Relaxed structures: VSn2

Films of VSn2 with (0001) faces were cut to different thicknesses. Each has the bulk's composition, and bare surfaces. The in-plane lattice was held at the bulk's, and all atoms relaxed.

The (0001) surface of VSn2 (P6422), 4.9 Å film, spin-polarized, relaxed in PBEsol:
6
Lattice="5.216 0 0 -2.608 4.5172 0 0 0 15.4293" pbc="T T F"
Sn 3.905 0.749 6.361
Sn -1.297 3.769 6.361
V 1.304 2.259 6.67
V 2.608 0 8.759
Sn 0.007 1.51 9.068
Sn 2.601 3.007 9.068

The (0001) surface of VSn2 (P6422), 4.9 Å film, spin-polarized, relaxed in r2SCAN:
6
Lattice="5.259 0 0 -2.6295 4.5545 0 0 0 15.4293" pbc="T T F"
Sn 3.956 0.766 6.297
Sn -1.327 3.788 6.297
V 1.315 2.277 6.673
V 2.63 0 8.756
Sn -0.012 1.511 9.132
Sn 2.642 3.043 9.132

The (0001) surface of VSn2 (P6422), 7.3 Å film, spin-polarized, relaxed in PBEsol:
9
Lattice="5.216 0 0 -2.608 4.5172 0 0 0 17.8585" pbc="T T F"
Sn 3.848 0.731 6.347
Sn -1.24 3.786 6.347
V 1.304 2.259 6.665
V 2.608 0 8.929
Sn 0 1.499 8.929
Sn 2.608 3.019 8.929
V -1.304 2.259 11.194
Sn 1.368 0.731 11.512
Sn 1.24 3.786 11.512

The (0001) surface of VSn2 (P6422), 7.3 Å film, spin-polarized, relaxed in r2SCAN (doubtful):
9
Lattice="5.259 0 0 -2.6295 4.5545 0 0 0 17.8585" pbc="T T F"
Sn 3.889 0.75 6.228
Sn -1.26 3.804 6.228
V 1.315 2.277 6.619
V 2.63 0 8.929
Sn 0 1.488 8.929
Sn 2.63 3.066 8.929
V -1.315 2.277 11.239
Sn 1.37 0.75 11.631
Sn 1.26 3.804 11.631

The (0001) surface of VSn2 (P6422), 9.7 Å film, spin-polarized, relaxed in PBEsol (doubtful):
12
Lattice="5.216 0 0 -2.608 4.5172 0 0 0 20.2878" pbc="T T F"
Sn 3.854 0.729 6.322
Sn -1.246 3.788 6.322
V 1.304 2.259 6.68
Sn -0.04 1.516 8.916
Sn 2.648 3.002 8.916
V 2.608 0 8.951
V -1.304 2.259 11.337
Sn 1.333 0.723 11.371
Sn 1.275 3.794 11.371
V 1.304 2.259 13.607
Sn 3.904 0.815 13.966
Sn -1.296 3.702 13.966

The (0001) surface of VSn2 (P6422), 9.7 Å film, spin-polarized, relaxed in r2SCAN (doubtful):
12
Lattice="5.259 0 0 -2.6295 4.5545 0 0 0 20.2878" pbc="T T F"
Sn 3.879 0.743 6.221
Sn -1.249 3.811 6.221
V 1.315 2.277 6.6
V 2.63 0 8.947
Sn -0.04 1.52 8.885
Sn 2.669 3.035 8.885
V -1.315 2.277 11.341
Sn 1.336 0.726 11.403
Sn 1.294 3.829 11.403
V 1.315 2.277 13.688
Sn 3.925 0.824 14.067
Sn -1.296 3.731 14.067

The (0001) surface of VSn2 (P6422), 12.1 Å film, spin-polarized, relaxed in r2SCAN (doubtful):
15
Lattice="5.259 0 0 -2.6295 4.5545 0 0 0 22.717" pbc="T T F"
Sn 3.87 0.726 6.153
Sn -1.241 3.829 6.153
V 1.315 2.277 6.558
Sn -0.034 1.517 8.843
Sn 2.663 3.038 8.843
V 2.63 0 8.9
Sn 1.319 0.762 11.359
V -1.315 2.277 11.359
Sn 1.31 3.793 11.359
V 1.315 2.277 13.817
Sn 3.962 0.787 13.874
Sn -1.333 3.767 13.874
V 2.63 0 16.16
Sn 0.066 1.565 16.564
Sn 2.564 2.989 16.564
